Relaxed structures from a DFT study of GeCl2 adsorbed on α-cristobalite SiO2(101) with 4.9 single silanols per nm²

They can include metastable forms and reference structures, such as a clean host or a free molecule. Learned potentials proposed many of the starting structures, and made any amorphous part.

A slab (Cl2GeH16O64Si32), relaxed in r2SCAN+rVV10 with the first 40 atoms held:
115
Lattice="12.8567 0 0 -2.0524 12.6918 0 0 0 29" pbc="T T F"
H 7.08 2.814 5
H 3.353 5.987 5
H -0.375 9.16 5
H 8.755 12.333 5
H 1.73 0.184 5.474
H 10.859 3.357 5.474
H 7.132 6.53 5.474
H 3.405 9.703 5.474
O 5.86 1.102 6.332
O 2.133 4.275 6.332
O 11.262 7.448 6.332
O 7.535 10.621 6.332
Si 6.589 2.542 6.355
Si 2.862 5.715 6.355
Si -0.866 8.888 6.355
Si 8.264 12.061 6.355
Si 2.254 0.294 6.843
O 9.267 0.518 6.773
Si 11.383 3.467 6.843
O 5.539 3.691 6.773
Si 7.656 6.64 6.843
O 1.812 6.864 6.773
Si 3.929 9.813 6.843
O 10.941 10.037 6.773
O 0 2.816 6.898
O 9.129 5.989 6.898
O 5.402 9.162 6.898
O 1.675 12.335 6.898
Si 5.232 0.017 7.345
O 2.383 1.84 7.29
Si 1.505 3.19 7.345
O 11.512 5.013 7.29
Si 10.634 6.363 7.345
O 7.785 8.186 7.29
Si 6.907 9.536 7.345
O 4.058 11.358 7.29
O 7.806 2.577 7.414
O 4.078 5.75 7.414
O 0.351 8.923 7.414
O 9.48 12.096 7.414
Si 1.646 8.063 7.849
Si 9.106 1.721 7.857
O 10.409 2.674 7.863
Si 5.376 4.894 7.855
O 6.682 5.846 7.864
O 2.952 9.015 7.865
Si 10.782 11.238 7.852
O -0.774 12.195 7.864
O 5.252 0.653 8.825
O 1.531 3.831 8.823
O 10.688 7.012 8.816
O 6.912 10.148 8.842
O 1.398 7.474 9.331
O 8.923 1.179 9.37
O 5.18 4.341 9.36
O 10.605 10.666 9.356
O 0.102 2.139 10.23
O 9.229 5.305 10.175
Si 10.012 6.721 10.239
O 1.776 11.656 10.248
Si 4.596 0.391 10.272
Si 0.869 3.565 10.264
O 5.43 8.505 10.264
Si 6.25 9.899 10.295
O 3.569 1.592 10.613
O -0.168 4.754 10.608
O 8.97 7.912 10.569
O 5.288 11.137 10.667
Si 9.398 1.376 10.909
Si 5.653 4.536 10.898
Si 1.917 7.65 10.853
Si 11.095 10.867 10.889
O 3.379 6.994 10.999
O 10.873 0.771 11.141
O 7.137 3.938 11.109
O -0.295 10.26 11.142
O 2.066 9.21 11.238
O 9.507 2.939 11.323
Si 8.678 4.321 11.348
O 5.763 6.091 11.326
O -1.676 12.424 11.293
O 5.761 0.423 11.389
Si 12.423 1.125 11.385
O 2.03 3.592 11.389
O 11.149 6.748 11.384
Si 4.883 7.451 11.378
O 7.438 9.855 11.403
Si 1.265 10.604 11.381
Si 8.791 9.051 11.694
Si 3.346 2.725 11.752
O 4.623 3.713 11.836
Si -0.39 5.881 11.752
O 0.88 6.877 11.83
O 10.039 10.054 11.821
Si 5.033 12.278 11.794
O 8.355 0.587 11.854
O -0.201 1.831 12.835
O 8.88 5.123 12.765
O 4.968 8.192 12.805
O 1.507 11.259 12.849
H 8.591 7.224 13.028
O 8.67 8.194 13.127
H 0.7 1.775 13.185
O 2.981 2.025 13.175
H 9.756 5.034 13.167
O -0.753 5.171 13.171
H 2.408 11.197 13.197
O 4.653 11.636 13.23
H -0.397 4.29 13.334
H 3.431 1.206 13.406
H 5.425 7.814 13.572
H 5.306 11.081 13.68
Cl 7.428 10.639 14.634
Ge 8.471 8.731 15.201
Cl 6.7 7.329 15.329

A slab (Cl2GeH16O64Si32), relaxed in r2SCAN+rVV10 with the first 40 atoms held:
115
Lattice="12.8567 0 0 -2.0524 12.6918 0 0 0 29" pbc="T T F"
H 7.08 2.814 5
H 3.353 5.987 5
H -0.375 9.16 5
H 8.755 12.333 5
H 1.73 0.184 5.474
H 10.859 3.357 5.474
H 7.132 6.53 5.474
H 3.405 9.703 5.474
O 5.86 1.102 6.332
O 2.133 4.275 6.332
O 11.262 7.448 6.332
O 7.535 10.621 6.332
Si 6.589 2.542 6.355
Si 2.862 5.715 6.355
Si -0.866 8.888 6.355
Si 8.264 12.061 6.355
Si 2.254 0.294 6.843
O 9.267 0.518 6.773
Si 11.383 3.467 6.843
O 5.539 3.691 6.773
Si 7.656 6.64 6.843
O 1.812 6.864 6.773
Si 3.929 9.813 6.843
O 10.941 10.037 6.773
O 0 2.816 6.898
O 9.129 5.989 6.898
O 5.402 9.162 6.898
O 1.675 12.335 6.898
Si 5.232 0.017 7.345
O 2.383 1.84 7.29
Si 1.505 3.19 7.345
O 11.512 5.013 7.29
Si 10.634 6.363 7.345
O 7.785 8.186 7.29
Si 6.907 9.536 7.345
O 4.058 11.358 7.29
O 7.806 2.577 7.414
O 4.078 5.75 7.414
O 0.351 8.923 7.414
O 9.48 12.096 7.414
Si 5.378 4.889 7.849
Si 9.108 1.72 7.85
O 10.407 2.679 7.862
O 6.676 5.851 7.865
Si 1.654 8.066 7.853
O 2.955 9.023 7.864
Si 10.774 11.236 7.85
O -0.775 12.186 7.865
O 5.266 0.643 8.832
O 1.511 3.828 8.829
O 10.669 7.015 8.818
O 6.895 10.187 8.821
O 8.942 1.145 9.347
O 5.189 4.287 9.336
O 10.528 10.646 9.334
O 1.5 7.494 9.357
O 9.184 5.366 10.212
Si 4.596 0.427 10.281
O 0.105 2.173 10.296
Si 0.871 3.599 10.292
Si 9.986 6.771 10.252
O 5.496 8.568 10.334
Si 6.262 10.001 10.286
O 1.702 11.735 10.256
O 3.597 1.657 10.591
O -0.138 4.812 10.64
O 8.969 7.984 10.576
O 5.248 11.196 10.642
Si 9.428 1.382 10.876
Si 5.685 4.496 10.862
Si 1.947 7.738 10.896
Si 11.057 10.837 10.852
O -0.333 10.187 10.992
O 10.886 0.746 11.136
O 7.161 3.902 11.102
O 9.57 2.956 11.216
O 5.798 6.078 11.185
O 3.424 7.14 11.187
O -1.656 12.399 11.223
Si 8.702 4.306 11.346
O 2.062 9.306 11.253
Si 1.175 10.653 11.335
O 5.735 0.419 11.428
Si 12.439 1.094 11.398
O 2.052 3.64 11.398
O 11.131 6.775 11.392
Si 4.981 7.443 11.364
O 7.462 10.021 11.366
Si 8.741 9.107 11.72
O 8.346 0.662 11.824
Si 3.363 2.762 11.754
O 4.648 3.741 11.839
Si -0.379 5.957 11.764
O 0.88 6.968 11.828
O 10.044 10.051 11.849
Si 5.052 12.323 11.808
O 8.904 4.996 12.811
O 1.311 11.368 12.79
O -0.194 1.694 12.888
O 5.353 8.008 12.901
H 6.31 8.2 13.024
O 8.281 8.357 13.104
H 0.719 1.715 13.206
O 3.008 2.031 13.163
H 9.784 4.903 13.2
O -0.723 5.312 13.214
H 8.685 7.504 13.301
O 4.996 11.683 13.282
H 3.445 1.194 13.354
H 1.505 10.786 13.536
H 4.312 11.054 13.541
H -0.07 4.751 13.64
Cl 3.29 5.978 14.263
Cl 3.033 9.365 14.619
Ge 4.557 7.681 14.896

A slab (Cl2GeH16O64Si32), relaxed in r2SCAN+rVV10 with the first 40 atoms held:
115
Lattice="12.8567 0 0 -2.0524 12.6918 0 0 0 29" pbc="T T F"
H 7.08 2.814 5
H 3.353 5.987 5
H -0.375 9.16 5
H 8.755 12.333 5
H 1.73 0.184 5.474
H 10.859 3.357 5.474
H 7.132 6.53 5.474
H 3.405 9.703 5.474
O 5.86 1.102 6.332
O 2.133 4.275 6.332
O 11.262 7.448 6.332
O 7.535 10.621 6.332
Si 6.589 2.542 6.355
Si 2.862 5.715 6.355
Si -0.866 8.888 6.355
Si 8.264 12.061 6.355
Si 2.254 0.294 6.843
O 9.267 0.518 6.773
Si 11.383 3.467 6.843
O 5.539 3.691 6.773
Si 7.656 6.64 6.843
O 1.812 6.864 6.773
Si 3.929 9.813 6.843
O 10.941 10.037 6.773
O 0 2.816 6.898
O 9.129 5.989 6.898
O 5.402 9.162 6.898
O 1.675 12.335 6.898
Si 5.232 0.017 7.345
O 2.383 1.84 7.29
Si 1.505 3.19 7.345
O 11.512 5.013 7.29
Si 10.634 6.363 7.345
O 7.785 8.186 7.29
Si 6.907 9.536 7.345
O 4.058 11.358 7.29
O 7.806 2.577 7.414
O 4.078 5.75 7.414
O 0.351 8.923 7.414
O 9.48 12.096 7.414
Si 5.378 4.889 7.847
Si 9.107 1.719 7.852
O 10.407 2.677 7.862
O 6.676 5.851 7.865
Si 1.654 8.064 7.857
O 2.954 9.022 7.863
Si 10.777 11.238 7.852
O -0.775 12.19 7.864
O 5.253 0.663 8.819
O 1.521 3.836 8.823
O 10.664 7.014 8.818
O 6.886 10.185 8.824
O 5.19 4.284 9.334
O 10.547 10.67 9.347
O 8.93 1.15 9.352
O 1.513 7.481 9.361
O 9.15 5.396 10.223
Si 9.965 6.794 10.248
Si 4.573 0.46 10.264
O 0.066 2.195 10.26
Si 0.848 3.614 10.269
O 5.425 8.605 10.325
Si 6.231 10.019 10.284
O 1.695 11.76 10.255
O 8.963 8.024 10.549
O 3.57 1.694 10.56
O -0.164 4.832 10.59
O 5.245 11.236 10.641
Si 9.398 1.401 10.885
Si 5.658 4.526 10.863
Si 1.922 7.743 10.912
Si 11.048 10.879 10.874
O 7.129 3.938 11.146
O -0.34 10.256 11.061
O 10.861 0.782 11.157
O 9.53 2.978 11.212
O 5.767 6.114 11.153
O 2.038 9.318 11.217
O -1.684 12.444 11.248
O 3.39 7.144 11.267
O 5.727 0.502 11.39
Si 12.413 1.141 11.39
O 2.006 3.647 11.401
Si 8.675 4.336 11.362
O 11.11 6.8 11.39
Si 4.952 7.476 11.37
O 7.42 10.015 11.38
Si 1.189 10.683 11.36
Si 3.332 2.781 11.738
Si -0.413 5.95 11.74
Si 8.725 9.125 11.713
O 8.331 0.669 11.845
O 4.596 3.793 11.835
O 0.844 6.964 11.83
O 10.01 10.093 11.845
Si 5.003 12.362 11.799
O 8.905 5.017 12.825
O 1.371 11.37 12.818
O -0.199 1.802 12.858
O 5.358 8.03 12.894
H 6.317 8.214 13.017
O 2.997 2.035 13.143
O 8.29 8.355 13.089
H 0.704 1.744 13.198
H 9.807 4.966 13.172
O -0.765 5.228 13.155
O 4.657 11.728 13.232
H 3.438 1.197 13.327
H 8.715 7.517 13.3
H -0.334 4.392 13.359
H 1.962 10.921 13.439
H 5.241 11.177 13.769
Cl 2.662 8.852 14.451
Ge 4.606 7.862 14.945
Cl 5.851 9.684 15.406

A slab (Cl2GeH16O64Si32), relaxed in r2SCAN+rVV10 with the first 40 atoms held:
115
Lattice="12.8567 0 0 -2.0524 12.6918 0 0 0 29" pbc="T T F"
H 7.08 2.814 5
H 3.353 5.987 5
H -0.375 9.16 5
H 8.755 12.333 5
H 1.73 0.184 5.474
H 10.859 3.357 5.474
H 7.132 6.53 5.474
H 3.405 9.703 5.474
O 5.86 1.102 6.332
O 2.133 4.275 6.332
O 11.262 7.448 6.332
O 7.535 10.621 6.332
Si 6.589 2.542 6.355
Si 2.862 5.715 6.355
Si -0.866 8.888 6.355
Si 8.264 12.061 6.355
Si 2.254 0.294 6.843
O 9.267 0.518 6.773
Si 11.383 3.467 6.843
O 5.539 3.691 6.773
Si 7.656 6.64 6.843
O 1.812 6.864 6.773
Si 3.929 9.813 6.843
O 10.941 10.037 6.773
O 0 2.816 6.898
O 9.129 5.989 6.898
O 5.402 9.162 6.898
O 1.675 12.335 6.898
Si 5.232 0.017 7.345
O 2.383 1.84 7.29
Si 1.505 3.19 7.345
O 11.512 5.013 7.29
Si 10.634 6.363 7.345
O 7.785 8.186 7.29
Si 6.907 9.536 7.345
O 4.058 11.358 7.29
O 7.806 2.577 7.414
O 4.078 5.75 7.414
O 0.351 8.923 7.414
O 9.48 12.096 7.414
Si 10.78 11.235 7.848
Si 9.107 1.719 7.851
O 10.408 2.675 7.864
Si 5.378 4.891 7.856
O 6.679 5.848 7.863
Si 1.651 8.064 7.854
O 2.952 9.021 7.863
O -0.779 12.197 7.864
O 5.254 0.664 8.82
O 1.496 3.854 8.817
O 10.639 7.017 8.816
O 6.92 10.182 8.823
O 10.596 10.634 9.335
O 8.941 1.134 9.351
O 5.196 4.314 9.355
O 1.465 7.491 9.354
O 1.725 11.721 10.243
Si 4.573 0.439 10.261
O 0.048 2.229 10.263
Si 0.839 3.652 10.272
O 9.183 5.383 10.261
Si 9.968 6.801 10.262
O 5.465 8.541 10.261
Si 6.248 9.959 10.269
O 3.563 1.659 10.575
O -0.17 4.852 10.639
O 8.956 8.016 10.591
O 5.238 11.178 10.595
Si 9.385 1.377 10.889
Si 5.666 4.534 10.893
Si 1.944 7.722 10.887
Si 11.075 10.864 10.864
O 3.409 7.105 11.142
O -0.313 10.268 11.136
O 10.859 0.77 11.191
O 9.517 2.946 11.225
O 7.138 3.931 11.154
O 5.78 6.103 11.248
O 2.073 9.294 11.232
O -1.66 12.451 11.163
Si 12.417 1.116 11.322
O 5.731 0.463 11.39
O 2.019 3.654 11.373
Si 8.684 4.323 11.389
O 11.139 6.845 11.373
Si 4.955 7.483 11.389
O 7.411 9.997 11.394
Si 1.232 10.662 11.376
Si 3.326 2.773 11.73
Si 8.732 9.134 11.747
Si 5.002 12.296 11.746
O 8.327 0.604 11.834
O 4.611 3.747 11.841
Si -0.404 5.993 11.779
O 0.886 6.965 11.848
O 10.011 10.124 11.826
O -0.138 1.731 12.835
O 1.451 11.332 12.841
O 8.924 4.964 12.862
O 5.182 8.142 12.858
H 0.796 1.829 13.115
O 2.897 2.042 13.121
H 9.836 4.963 13.186
O -0.826 5.351 13.2
H 6.08 8.087 13.212
O 8.374 8.432 13.168
H 2.344 11.274 13.205
O 4.649 11.591 13.168
H 3.341 1.232 13.39
H 5.126 10.794 13.419
H 8.89 7.673 13.455
H -0.242 4.855 13.797
Ge 11.398 2.031 14.539
Cl 12.004 0.092 15.406
Cl 0.213 3.324 15.376
